Relaxed structures from a DFT study of interstitial Fe in Ta2O5 (C2/c)

They can include metastable forms and reference structures, such as a clean host or a free molecule. Learned potentials proposed many of the starting structures, and made any amorphous part.

A periodic cell (FeO120Ta48, atomic moments summing to 2.2 μB), relaxed in r2SCAN:
169
Lattice="-12.8228 0 -0.0563 -3.7247 7.3006 -10.7666 -3.7247 -7.3006 -10.7666" pbc="T T T"
O -17.801 -0.378 -20.897
O -7.774 0.487 -20.185
O -10.572 -0.339 -19.542
O -13.085 0.272 -19.014
O -15.976 -0.27 -18.744
O -12.076 -2.081 -18.175
O -18.485 0.344 -18.207
Ta -10.233 -1.198 -17.592
Ta -16.639 1.237 -17.624
O -8.456 -0.491 -17.503
O -14.866 1.944 -17.537
Ta -6.685 -1.205 -17.407
Ta -13.086 1.241 -17.448
O -17.667 -2.084 -16.883
O -11.249 0.35 -16.863
O -17.656 2.782 -16.893
O -7.358 -2.709 -16.301
O -13.759 -0.265 -16.337
O -7.348 2.171 -16.307
O -16.647 0.272 -16.054
O -10.239 -2.162 -16.024
O -10.236 2.707 -16.032
O -12.752 -2.773 -15.487
O -6.336 -0.343 -15.469
O -12.742 2.085 -15.5
Ta -10.915 -3.667 -14.905
Ta -17.315 -1.228 -14.94
Ta -10.903 1.198 -14.914
Ta -17.309 3.632 -14.943
O -9.139 -4.379 -14.82
O -15.54 -1.934 -14.848
Ta -13.765 -1.217 -14.761
O -9.126 0.496 -14.828
O -15.538 2.92 -14.85
Ta -13.758 3.625 -14.756
Ta -7.365 -3.678 -14.733
Ta -7.353 1.205 -14.735
O -5.524 -2.774 -14.151
O -11.919 -0.341 -14.178
O -5.512 2.093 -14.153
O -11.922 4.518 -14.177
O -14.438 -4.611 -13.666
O -14.434 0.278 -13.652
O -8.035 -2.164 -13.629
O -8.021 2.709 -13.617
O -14.432 5.128 -13.645
O -17.33 -5.134 -13.36
O -17.328 -0.264 -13.37
O -17.319 4.599 -13.372
O -10.91 -2.699 -13.339
O -10.903 2.164 -13.346
O -7.011 -4.513 -12.774
O -13.405 -2.065 -12.818
O -7.015 0.351 -12.791
O -13.418 2.772 -12.809
O -7.007 5.222 -12.778
Ta -11.563 -6.085 -12.235
Ta -5.181 -3.602 -12.231
O -16.21 -2.922 -12.197
Ta -11.574 -1.193 -12.219
Ta -5.174 1.248 -12.202
O -16.216 1.938 -12.155
Ta -11.582 3.66 -12.227
Ta -5.162 6.104 -12.2
O -9.792 -5.363 -12.135
Ta -14.36 -3.634 -12.094
Ta -8.035 -1.194 -12.065
O -9.805 -0.477 -12.145
Ta -14.446 1.216 -12.061
O -9.806 4.376 -12.138
Ta -14.431 6.096 -12.078
Ta -8.017 -6.061 -12.037
Ta -8.03 3.677 -12.049
O -12.569 -4.53 -11.507
O -6.205 -2.075 -11.474
O -12.593 0.35 -11.485
O -6.189 2.794 -11.465
O -12.592 5.208 -11.491
O -15.09 -5.179 -10.984
O -15.092 -0.303 -10.973
O -15.104 4.592 -10.958
O -8.698 -2.694 -10.935
O -8.704 2.181 -10.926
O -8.68 7.037 -10.923
O -11.575 -7.04 -10.66
O -11.573 -2.171 -10.658
O -11.586 2.704 -10.653
O -5.109 -4.56 -10.583
O -5.203 0.3 -10.629
O -5.171 5.143 -10.63
O -7.648 -5.201 -10.1
Fe -16.073 -3.53 -10.075
O -14.028 -2.842 -10.102
O -7.726 -0.327 -10.108
O -14.101 2.081 -10.117
O -7.68 4.528 -10.099
Ta -5.835 -6.105 -9.513
O -10.444 -4.4 -9.454
Ta -12.218 -3.678 -9.521
Ta -5.932 -1.178 -9.51
Ta -12.261 1.198 -9.536
Ta -5.843 3.635 -9.516
Ta -12.24 6.054 -9.542
Ta -15.083 -6.158 -9.37
Ta -8.687 -3.658 -9.366
O -4.168 -1.883 -9.416
Ta -15.106 -1.238 -9.364
O -10.483 0.501 -9.446
O -4.067 2.931 -9.421
Ta -15.111 3.631 -9.387
O -10.463 5.354 -9.45
Ta -8.692 6.067 -9.356
Ta -8.721 1.229 -9.349
O -13.261 -5.223 -8.81
O -6.871 -2.774 -8.774
O -13.258 -0.351 -8.797
O -6.869 2.102 -8.774
O -13.267 4.516 -8.805
O -2.948 -4.593 -8.221
O -9.369 -2.164 -8.245
O -2.993 0.266 -8.204
O -9.384 2.726 -8.24
O -2.953 5.14 -8.215
O -12.229 -2.706 -7.959
O -12.258 2.166 -7.966
O -5.829 -5.132 -7.946
O -5.873 -0.243 -7.929
O -5.843 4.604 -7.948
O -8.343 -4.518 -7.415
O -14.744 -2.077 -7.414
O -8.367 0.36 -7.408
O -14.768 2.783 -7.439
Ta -12.914 -1.189 -6.851
Ta -12.928 3.668 -6.854
Ta -6.51 -3.629 -6.833
O -11.138 -0.483 -6.758
Ta -6.52 1.255 -6.815
O -11.155 4.385 -6.759
O -4.731 -2.915 -6.745
Ta -9.366 -1.195 -6.674
Ta -2.966 1.235 -6.65
O -4.742 1.953 -6.726
Ta -9.38 3.684 -6.662
Ta -2.957 -3.603 -6.618
O -7.523 -2.083 -6.098
O -13.941 0.349 -6.114
O -7.539 2.797 -6.088
O -10.031 -2.705 -5.557
O -10.04 2.166 -5.563
O -3.626 -0.27 -5.525
O -12.921 -2.163 -5.284
O -6.52 0.277 -5.254
O -12.933 2.71 -5.28
O -2.612 -2.78 -4.704
O -9.021 -0.352 -4.727
O -2.617 2.087 -4.689
Ta -7.181 -1.242 -4.153
Ta -13.597 1.2 -4.168
O -5.403 -1.943 -4.058
O -11.826 0.486 -4.083
Ta -3.632 -1.228 -3.955
Ta -10.048 1.198 -3.994
O -1.788 -0.347 -3.378
O -8.194 2.081 -3.41
O -4.296 0.274 -2.843
O -7.172 -0.281 -2.579
O -9.689 0.34 -2.044
O -12.482 -0.498 -1.398
O -2.438 0.367 -0.693

A periodic cell (FeO120Ta48, charge +1, atomic moments summing to 3 μB), relaxed in r2SCAN:
169
Lattice="-12.8228 0 -0.0563 -3.7247 7.3006 -10.7666 -3.7247 -7.3006 -10.7666" pbc="T T T"
O -17.808 -0.383 -20.896
O -7.777 0.493 -20.172
O -10.576 -0.355 -19.538
O -13.084 0.267 -19.017
O -15.986 -0.273 -18.748
O -12.076 -2.086 -18.171
O -18.497 0.361 -18.201
Ta -10.234 -1.21 -17.584
Ta -16.623 1.237 -17.623
O -8.459 -0.496 -17.496
Ta -13.078 1.237 -17.451
O -14.857 1.945 -17.539
Ta -6.69 -1.212 -17.397
O -17.666 -2.084 -16.883
O -11.249 0.344 -16.86
O -17.658 2.776 -16.898
O -7.362 -2.712 -16.301
O -13.763 -0.268 -16.341
O -7.339 2.149 -16.316
O -16.642 0.271 -16.054
O -10.238 -2.165 -16.013
O -10.235 2.703 -16.026
O -12.753 -2.775 -15.485
O -6.335 -0.348 -15.465
O -12.741 2.08 -15.5
Ta -10.918 -3.668 -14.899
Ta -17.312 -1.228 -14.942
Ta -10.902 1.195 -14.913
O -15.537 2.917 -14.856
Ta -17.309 3.627 -14.937
O -9.141 -4.379 -14.812
O -15.539 -1.937 -14.842
Ta -13.766 -1.216 -14.768
O -9.125 0.49 -14.822
Ta -13.759 3.623 -14.773
Ta -7.372 -3.675 -14.728
Ta -7.352 1.2 -14.73
O -11.921 -0.346 -14.173
O -5.509 2.085 -14.15
O -11.922 4.516 -14.182
O -5.521 -2.776 -14.149
O -14.437 -4.622 -13.655
O -14.436 5.126 -13.661
O -8.029 -2.163 -13.619
O -14.431 0.279 -13.648
O -8.016 2.706 -13.62
O -17.322 -5.14 -13.359
O -17.321 -0.27 -13.369
O -17.317 4.593 -13.371
O -10.915 -2.7 -13.33
O -10.904 2.161 -13.344
O -7.011 -4.516 -12.774
O -13.412 -2.074 -12.819
O -7.009 0.348 -12.784
O -13.416 2.782 -12.816
O -7.002 5.214 -12.782
Ta -11.562 -6.098 -12.236
Ta -5.197 -3.608 -12.243
O -16.188 -2.951 -12.182
Ta -11.57 -1.184 -12.221
Ta -5.165 1.24 -12.201
O -16.212 1.942 -12.164
Ta -11.569 3.67 -12.24
Ta -5.161 6.1 -12.2
O -9.797 -5.371 -12.131
Ta -14.334 -3.641 -12.105
Ta -8.03 -1.192 -12.054
O -9.802 -0.479 -12.131
Ta -14.432 1.247 -12.08
O -9.797 4.377 -12.141
Ta -14.432 6.079 -12.094
Ta -8.021 -6.076 -12.036
Ta -8.02 3.67 -12.049
O -12.583 -4.533 -11.501
O -6.189 -2.072 -11.466
O -12.599 0.352 -11.488
O -6.183 2.781 -11.462
O -12.589 5.208 -11.493
O -15.11 -0.277 -10.976
O -15.1 4.589 -10.961
O -15.105 -5.169 -10.927
O -8.691 -2.698 -10.933
O -8.697 2.174 -10.928
O -8.684 7.025 -10.924
O -11.581 -7.047 -10.656
O -11.606 -2.167 -10.658
O -11.579 2.711 -10.661
O -5.148 -4.579 -10.597
O -5.174 0.278 -10.627
O -5.168 5.138 -10.628
Fe -16.197 -3.537 -10.156
O -7.664 -5.213 -10.096
O -14.095 -2.813 -10.105
O -7.703 -0.333 -10.095
O -14.094 2.086 -10.125
O -7.674 4.52 -10.098
Ta -5.846 -6.12 -9.504
O -10.464 -4.379 -9.453
Ta -12.239 -3.674 -9.524
Ta -5.909 -1.184 -9.502
Ta -12.245 1.22 -9.547
Ta -5.837 3.632 -9.513
Ta -12.226 6.038 -9.542
Ta -15.071 -6.206 -9.354
Ta -8.691 -3.666 -9.363
Ta -15.076 -1.158 -9.367
O -10.478 0.5 -9.45
O -4.061 2.929 -9.418
Ta -15.108 3.633 -9.386
O -10.459 5.338 -9.445
Ta -8.688 6.056 -9.354
O -4.114 -1.884 -9.32
Ta -8.712 1.228 -9.348
O -13.272 -5.224 -8.803
O -6.854 -2.774 -8.777
O -13.264 -0.337 -8.803
O -6.864 2.098 -8.771
O -13.263 4.516 -8.805
O -2.98 -4.536 -8.282
O -9.361 -2.163 -8.252
O -2.974 0.312 -8.212
O -9.38 2.721 -8.24
O -2.947 5.146 -8.215
O -12.249 -2.703 -7.965
O -12.254 2.17 -7.969
O -5.839 -5.136 -7.944
O -5.872 -0.245 -7.927
O -5.84 4.596 -7.941
O -8.342 -4.518 -7.416
O -14.762 -2.082 -7.433
O -8.364 0.361 -7.406
O -14.766 2.792 -7.432
Ta -6.504 -3.633 -6.827
Ta -12.923 -1.194 -6.843
O -11.145 -0.494 -6.765
Ta -6.522 1.259 -6.811
Ta -12.926 3.667 -6.85
O -11.153 4.385 -6.756
O -4.721 -2.934 -6.728
Ta -9.368 -1.196 -6.682
O -4.743 1.956 -6.72
Ta -9.379 3.679 -6.662
Ta -2.947 -3.629 -6.626
Ta -2.966 1.254 -6.629
O -7.521 -2.084 -6.099
O -13.94 0.35 -6.114
O -7.539 2.795 -6.081
O -10.031 -2.71 -5.572
O -10.039 2.162 -5.559
O -3.625 -0.264 -5.528
O -12.921 -2.166 -5.282
O -6.52 0.277 -5.252
O -12.928 2.705 -5.28
O -2.609 -2.785 -4.708
O -9.021 -0.358 -4.732
O -2.615 2.091 -4.688
Ta -7.175 -1.245 -4.158
Ta -13.588 1.196 -4.166
O -5.399 -1.943 -4.059
O -11.819 0.48 -4.084
Ta -3.624 -1.232 -3.961
Ta -10.039 1.179 -4
O -1.784 -0.349 -3.379
O -8.199 2.079 -3.404
O -4.293 0.268 -2.844
O -7.175 -0.285 -2.577
O -9.691 0.331 -2.044
O -12.48 -0.503 -1.397
O -2.445 0.355 -0.692

A periodic cell (FeO120Ta48, charge +3, atomic moments summing to 4.8 μB), relaxed in r2SCAN:
169
Lattice="-12.8228 0 -0.0563 -3.7247 7.3006 -10.7666 -3.7247 -7.3006 -10.7666" pbc="T T T"
O -17.814 -0.388 -20.91
O -7.778 0.519 -20.175
O -10.566 -0.363 -19.527
O -13.074 0.264 -19.023
O -15.999 -0.262 -18.756
O -12.072 -2.091 -18.167
O -18.506 0.372 -18.188
Ta -10.227 -1.228 -17.564
Ta -16.6 1.26 -17.624
O -8.458 -0.498 -17.488
Ta -13.06 1.23 -17.454
O -14.841 1.954 -17.542
Ta -6.698 -1.227 -17.382
O -17.667 -2.082 -16.878
O -11.247 0.334 -16.858
O -17.649 2.786 -16.891
O -7.378 -2.724 -16.305
O -13.772 -0.269 -16.349
O -7.331 2.159 -16.307
O -16.623 0.284 -16.053
O -10.233 -2.17 -15.988
O -10.226 2.693 -16.035
O -12.756 -2.775 -15.481
O -6.331 -0.35 -15.464
O -12.729 2.073 -15.505
Ta -17.297 -1.193 -14.959
Ta -10.943 -3.664 -14.887
Ta -10.893 1.192 -14.912
O -15.521 2.906 -14.853
Ta -17.286 3.615 -14.915
O -9.163 -4.395 -14.804
O -15.542 -1.942 -14.82
Ta -13.771 -1.206 -14.774
O -9.119 0.485 -14.814
Ta -13.742 3.618 -14.786
Ta -7.416 -3.683 -14.734
Ta -7.35 1.2 -14.723
O -11.922 -0.353 -14.163
O -11.912 4.519 -14.186
O -5.503 -2.779 -14.144
O -5.498 2.083 -14.144
O -14.472 -4.619 -13.655
O -14.422 0.288 -13.651
O -14.435 5.127 -13.686
O -8.018 -2.17 -13.617
O -8.004 2.708 -13.618
O -17.314 -5.148 -13.36
O -17.317 -0.273 -13.366
O -17.307 4.594 -13.358
O -10.936 -2.708 -13.311
O -10.896 2.164 -13.346
O -7.01 -4.521 -12.766
O -13.443 -2.083 -12.813
O -7.002 0.346 -12.777
O -13.401 2.797 -12.821
O -6.994 5.221 -12.775
Ta -5.249 -3.612 -12.339
Ta -11.549 3.686 -12.254
Ta -11.577 -6.11 -12.236
Ta -11.571 -1.171 -12.223
Ta -5.153 1.241 -12.196
O -16.206 1.951 -12.171
Ta -5.151 6.102 -12.193
O -9.814 -5.369 -12.115
Ta -14.337 -3.646 -12.133
O -9.8 -0.495 -12.113
Ta -14.419 1.274 -12.093
O -9.78 4.385 -12.143
Ta -14.433 6.059 -12.114
Ta -8.048 -6.092 -12.012
O -16.23 -3.034 -11.997
Ta -8.016 -1.194 -12.047
Ta -8.005 3.668 -12.044
O -12.65 -4.535 -11.483
O -6.175 -2.085 -11.471
O -12.59 0.368 -11.491
O -6.17 2.778 -11.455
O -12.582 5.214 -11.495
O -15.096 -0.239 -10.968
O -15.097 4.585 -10.968
O -8.686 -2.701 -10.933
O -8.683 2.167 -10.928
O -8.679 7.015 -10.914
O -15.157 -5.099 -10.829
O -11.592 -7.045 -10.651
O -11.685 -2.164 -10.657
O -11.554 2.731 -10.661
O -5.117 -4.519 -10.582
O -5.136 0.266 -10.622
O -5.166 5.149 -10.617
O -7.652 -5.209 -10.097
O -14.242 -2.795 -10.076
O -7.661 -0.346 -10.087
O -14.078 2.1 -10.126
O -7.668 4.516 -10.09
Fe -3.511 -3.728 -9.91
Ta -12.209 1.26 -9.563
Ta -5.879 -6.154 -9.499
O -10.492 -4.35 -9.451
Ta -12.264 -3.663 -9.522
Ta -5.885 -1.179 -9.505
O -10.463 0.498 -9.451
Ta -5.825 3.634 -9.507
Ta -12.214 6.028 -9.539
Ta -8.699 -3.655 -9.36
O -4.031 -1.955 -9.399
O -4.052 2.931 -9.413
Ta -15.102 3.637 -9.386
O -10.456 5.322 -9.437
Ta -15.045 -6.279 -9.31
Ta -15.023 -1.05 -9.337
Ta -8.695 1.227 -9.346
Ta -8.69 6.034 -9.339
O -13.292 -5.222 -8.791
O -6.84 -2.768 -8.785
O -13.254 -0.323 -8.802
O -6.851 2.091 -8.768
O -13.26 4.52 -8.802
O -3 -4.534 -8.257
O -9.356 -2.157 -8.262
O -3.008 0.329 -8.207
O -9.369 2.712 -8.238
O -2.937 5.161 -8.216
O -5.831 -5.124 -7.969
O -12.277 -2.695 -7.965
O -12.247 2.175 -7.968
O -5.829 -0.256 -7.931
O -5.837 4.59 -7.928
O -8.335 -4.518 -7.424
O -14.767 -2.058 -7.409
O -8.34 0.351 -7.409
O -14.765 2.79 -7.427
Ta -6.505 -3.635 -6.83
Ta -12.913 -1.196 -6.813
O -11.136 -0.495 -6.76
Ta -6.526 1.257 -6.812
Ta -12.924 3.669 -6.843
O -11.151 4.384 -6.752
O -4.713 -2.932 -6.737
Ta -9.362 -1.199 -6.685
O -4.744 1.965 -6.707
Ta -9.381 3.671 -6.659
Ta -2.937 -3.586 -6.559
Ta -2.977 1.28 -6.597
O -7.513 -2.086 -6.096
O -13.94 0.354 -6.112
O -7.539 2.787 -6.073
O -10.019 -2.718 -5.586
O -10.041 2.157 -5.555
O -3.62 -0.258 -5.518
O -12.909 -2.165 -5.26
O -6.514 0.276 -5.252
O -12.931 2.705 -5.273
O -2.604 -2.779 -4.697
O -9.018 -0.361 -4.734
O -2.623 2.097 -4.679
Ta -7.16 -1.244 -4.16
Ta -13.577 1.184 -4.177
O -5.39 -1.944 -4.053
O -11.816 0.469 -4.084
Ta -10.032 1.159 -4.01
Ta -3.624 -1.213 -3.94
O -1.782 -0.344 -3.371
O -8.227 2.083 -3.39
O -4.301 0.278 -2.835
O -7.182 -0.279 -2.574
O -9.702 0.334 -2.043
O -12.472 -0.499 -1.394
O -2.436 0.376 -0.685

A periodic cell (FeO120Ta48, charge +5, atomic moments summing to 2.9 μB), relaxed in r2SCAN:
169
Lattice="-12.8228 0 -0.0563 -3.7247 7.3006 -10.7666 -3.7247 -7.3006 -10.7666" pbc="T T T"
O -17.84 -0.355 -20.936
O -7.778 0.508 -20.189
Ta -18.788 0.993 -20.044
O -10.555 -0.355 -19.521
O -13.065 0.274 -19.04
O -16.046 -0.236 -18.78
O -12.078 -2.085 -18.175
O -18.558 0.41 -18.194
Ta -10.225 -1.237 -17.555
Ta -16.591 1.286 -17.641
O -14.84 1.968 -17.562
O -8.464 -0.499 -17.486
Ta -13.05 1.23 -17.468
Ta -6.712 -1.248 -17.372
O -17.677 -2.076 -16.88
O -11.254 0.332 -16.859
O -17.668 2.798 -16.925
O -13.787 -0.263 -16.377
O -7.334 2.152 -16.361
O -7.395 -2.737 -16.307
O -16.621 0.306 -16.068
O -10.231 -2.171 -15.974
O -10.223 2.7 -16.027
O -12.761 -2.77 -15.492
O -6.335 -0.35 -15.472
O -12.727 2.069 -15.511
Ta -17.289 -1.162 -14.983
Ta -10.967 -3.658 -14.888
Ta -10.891 1.196 -14.913
O -15.521 2.898 -14.864
Ta -17.273 3.61 -14.92
O -9.181 -4.406 -14.799
O -15.547 -1.938 -14.819
Ta -13.784 -1.187 -14.798
O -9.115 0.493 -14.817
Ta -13.739 3.614 -14.8
Ta -7.451 -3.693 -14.733
Ta -7.349 1.218 -14.749
O -11.923 -0.361 -14.154
O -5.502 2.085 -14.16
O -11.914 4.517 -14.194
O -5.472 -2.775 -14.117
O -14.507 -4.613 -13.694
O -14.422 0.298 -13.667
O -14.445 5.128 -13.714
O -8.011 -2.173 -13.625
O -7.997 2.719 -13.642
O -17.319 -0.267 -13.377
O -17.317 4.601 -13.376
O -17.3 -5.151 -13.336
O -10.956 -2.717 -13.301
O -10.902 2.16 -13.342
O -13.461 -2.077 -12.846
O -7.008 0.345 -12.789
O -13.406 2.804 -12.828
O -6.997 5.233 -12.78
O -6.998 -4.512 -12.746
Ta -5.286 -3.62 -12.376
Ta -11.571 -6.145 -12.268
Ta -11.549 3.695 -12.27
Ta -14.288 -3.649 -12.195
Ta -11.578 -1.157 -12.237
Ta -5.153 1.24 -12.199
O -16.212 1.953 -12.179
Ta -5.152 6.109 -12.193
O -9.818 -5.367 -12.104
Ta -8.013 -1.186 -12.061
O -9.809 -0.512 -12.097
Ta -14.422 1.281 -12.103
Ta -8.004 3.664 -12.055
O -9.78 4.385 -12.149
Ta -14.444 6.049 -12.139
Ta -8.064 -6.105 -11.979
O -16.219 -3.046 -11.912
O -12.693 -4.55 -11.486
O -6.183 -2.102 -11.475
O -12.594 0.373 -11.499
O -6.173 2.773 -11.459
O -12.59 5.226 -11.499
O -15.098 -0.238 -10.974
O -15.101 4.591 -10.98
O -8.687 -2.704 -10.945
O -8.68 2.158 -10.944
O -8.662 7.018 -10.903
O -15.236 -5.055 -10.834
O -11.606 -7.036 -10.658
O -11.803 -2.184 -10.674
O -11.556 2.749 -10.662
O -5.11 0.235 -10.633
O -5.175 5.153 -10.621
O -4.965 -4.409 -10.474
O -7.587 -5.177 -10.109
Fe -16.185 -3.674 -10.089
O -14.414 -2.833 -10.085
O -7.651 -0.358 -10.092
O -14.086 2.102 -10.132
O -7.675 4.514 -10.095
Ta -12.203 1.284 -9.582
Ta -12.224 6.029 -9.554
Ta -5.881 -6.165 -9.48
Ta -12.225 -3.691 -9.524
Ta -5.904 -1.176 -9.52
O -10.467 0.496 -9.46
Ta -5.827 3.635 -9.509
O -10.479 -4.363 -9.448
Ta -8.675 -3.628 -9.362
O -4.018 -2.061 -9.432
Ta -8.704 1.238 -9.35
O -4.055 2.935 -9.416
Ta -15.107 3.641 -9.397
O -10.467 5.33 -9.435
Ta -15.041 -0.987 -9.314
Ta -8.698 6.011 -9.322
O -13.343 -5.198 -8.804
O -6.845 -2.774 -8.788
O -13.272 -0.326 -8.817
O -6.852 2.085 -8.774
O -13.266 4.529 -8.808
O -3.089 -4.424 -8.428
O -9.363 -2.152 -8.283
O -9.373 2.717 -8.251
O -3.074 0.331 -8.209
O -2.934 5.173 -8.223
O -12.292 -2.695 -7.992
O -12.259 2.171 -7.968
O -5.824 -5.142 -7.947
O -5.821 -0.267 -7.944
O -5.846 4.59 -7.926
O -8.327 -4.515 -7.43
O -14.779 -2.056 -7.431
O -8.339 0.344 -7.42
O -14.776 2.788 -7.432
Ta -6.504 -3.648 -6.833
O -4.712 -2.92 -6.756
Ta -12.917 -1.193 -6.823
O -11.14 -0.5 -6.769
Ta -6.536 1.257 -6.822
Ta -12.931 3.665 -6.85
O -11.159 4.384 -6.756
Ta -9.367 -1.203 -6.693
O -4.753 1.97 -6.699
Ta -9.394 3.665 -6.66
Ta -2.99 1.3 -6.581
Ta -2.945 -3.54 -6.523
O -7.512 -2.09 -6.103
O -13.946 0.352 -6.115
O -7.544 2.785 -6.076
O -10.016 -2.727 -5.605
O -10.046 2.149 -5.569
O -3.625 -0.25 -5.517
O -12.923 -2.172 -5.277
O -6.52 0.272 -5.261
O -12.945 2.711 -5.268
O -9.021 -0.369 -4.75
O -2.629 -2.768 -4.733
O -2.632 2.102 -4.674
Ta -7.15 -1.26 -4.189
Ta -13.571 1.189 -4.176
O -5.386 -1.944 -4.056
O -11.823 0.462 -4.096
Ta -10.033 1.137 -4.028
Ta -3.635 -1.175 -3.922
O -1.789 -0.333 -3.373
O -8.249 2.084 -3.391
O -4.309 0.305 -2.833
O -7.179 -0.29 -2.586
O -9.713 0.339 -2.062
O -12.476 -0.493 -1.409
O -2.408 0.414 -0.677

A periodic cell (FeO50Ta20, charge +3, atomic moments summing to 4.8 μB), relaxed in r2SCAN:
71
Lattice="6.4114 -7.3006 0.0282 -7.7548 -2.4335 5.341 -5.068 -7.3006 -5.3974" pbc="T T T"
Ta -0.808 -13.333 -4.109
Fe -5.415 -8.779 -4.056
O -5.401 -6.9 -4.03
Ta -3.58 -11.071 -3.895
Ta -3.547 -5.995 -3.92
O -1.787 -14.903 -3.402
O -1.812 -10.074 -3.349
O 2.037 -11.91 -2.803
O -6.993 -9.786 -2.824
O -4.283 -9.447 -2.754
O -0.756 -7.547 -2.555
O -0.79 -12.411 -2.537
O -3.299 -11.802 -2.003
O 3.114 -9.395 -2.021
O -3.276 -6.939 -1.991
Ta -7.855 -8.479 -1.467
O -6.099 -12.641 -1.377
Ta -1.438 -10.883 -1.408
O -6.048 -7.778 -1.372
Ta -1.397 -6.071 -1.43
Ta -4.337 -13.365 -1.275
O 0.329 -10.188 -1.323
Ta 2.112 -6.101 -1.307
O 0.353 -5.336 -1.333
Ta 2.084 -10.912 -1.239
Ta -4.271 -8.401 -1.091
O -2.453 -14.27 -0.707
O -8.977 -11.88 -0.675
O -2.446 -9.352 -0.657
O 3.954 -6.941 -0.681
O -2.449 -4.507 -0.699
O -4.987 -14.868 -0.167
O -4.979 -9.999 -0.171
O 1.443 -7.569 -0.157
O -4.962 -5.101 -0.104
O -7.846 -9.535 0.031
O -1.461 -2.163 0.039
O -1.436 -11.884 0.142
O 1.25 -2.5 0.107
O -7.8 -14.335 0.158
O -1.425 -6.995 0.173
O -3.963 -12.525 0.648
O -10.37 -10.027 0.666
O -3.953 -7.611 0.719
O 2.47 -5.199 0.673
O -3.934 -2.773 0.661
Ta -8.547 -10.973 1.227
Ta -8.518 -6.067 1.192
Ta -2.201 -3.784 1.196
O -6.787 -11.713 1.286
Ta -2.048 -8.496 1.27
O -6.769 -6.845 1.296
Ta -5.029 -11.005 1.365
O -0.312 -9.251 1.377
Ta 1.455 -8.507 1.42
O -0.345 -4.317 1.354
Ta -5.049 -6.078 1.462
O -3.138 -10.056 1.952
O -9.557 -7.627 1.972
O -3.162 -5.175 2.069
O -5.662 -9.486 2.474
O 0.779 -7.031 2.549
O -5.711 -4.634 2.609
O -8.521 -5.121 2.764
O -2.112 -7.555 2.854
O -4.568 -2.133 3.333
O -4.624 -6.963 3.363
Ta -2.825 -10.858 3.758
Ta -2.797 -6.085 3.973
O -1.049 -10.217 4.064
Ta -5.644 -3.591 4.128

A periodic cell (FeO50Ta20, charge +3, atomic moments summing to 4.8 μB), relaxed in r2SCAN:
71
Lattice="6.4114 -7.3006 0.0282 -7.7548 -2.4335 5.341 -5.068 -7.3006 -5.3974" pbc="T T T"
Ta -0.752 -13.392 -4.08
O -5.393 -6.803 -4.063
Ta -3.636 -6.067 -3.964
Ta -3.596 -11.017 -3.902
O -1.774 -14.953 -3.403
O -1.77 -10.084 -3.391
O 2.123 -11.873 -2.854
O -4.279 -9.453 -2.905
O -7.156 -10.014 -2.605
O -0.729 -7.562 -2.56
O -0.743 -12.436 -2.518
O -3.28 -11.831 -2.034
O 3.184 -9.386 -2.027
O -3.257 -6.948 -2.035
Ta -7.764 -8.525 -1.501
Ta -1.464 -6.119 -1.455
O -6.108 -12.664 -1.41
Ta -1.397 -10.911 -1.442
O 0.363 -10.196 -1.356
O -6.033 -7.771 -1.352
Ta -4.353 -13.381 -1.333
Ta 2.14 -10.903 -1.285
Ta -4.268 -8.531 -1.312
O 0.376 -5.329 -1.34
Ta 2.196 -6.208 -1.229
O -2.417 -14.261 -0.733
O -8.884 -11.812 -0.716
O -2.44 -9.372 -0.703
O 3.975 -6.961 -0.686
O -2.448 -4.534 -0.717
O -4.936 -14.884 -0.207
O -4.94 -10.026 -0.215
O 1.391 -7.623 -0.195
O -4.986 -5.119 -0.223
O 1.408 -2.776 -0.203
O -7.87 -14.336 0.104
O -1.426 -11.875 0.137
O -7.855 -9.47 0.08
O -1.436 -7.032 0.134
O -1.425 -2.186 0.095
O -3.935 -12.532 0.645
O -10.374 -10.103 0.645
O -3.954 -7.647 0.636
O -3.937 -2.781 0.649
O 2.464 -5.244 0.696
Ta -8.591 -6.139 1.035
Ta -8.474 -10.986 1.218
Ta -2.082 -8.559 1.241
Ta -2.082 -3.675 1.212
O -6.714 -11.695 1.298
Ta -4.861 -6.086 1.308
O -0.308 -4.385 1.327
Ta -4.952 -10.961 1.371
O -0.318 -9.251 1.367
Ta 1.457 -8.546 1.403
O -6.749 -6.697 1.459
O -9.523 -7.647 1.933
O -3.092 -10.118 1.968
O -3.173 -5.203 1.963
O -5.611 -9.469 2.475
O 0.771 -7.036 2.508
O -5.668 -4.633 2.627
O -2.211 -7.567 2.8
O -8.469 -5.216 2.811
O -4.598 -2.057 3.315
O -4.757 -6.934 3.373
Fe -6.859 -5.987 3.47
Ta -2.775 -10.919 3.91
Ta -2.811 -6.076 3.943
O -0.98 -10.254 4.022
Ta -5.559 -3.466 4.16
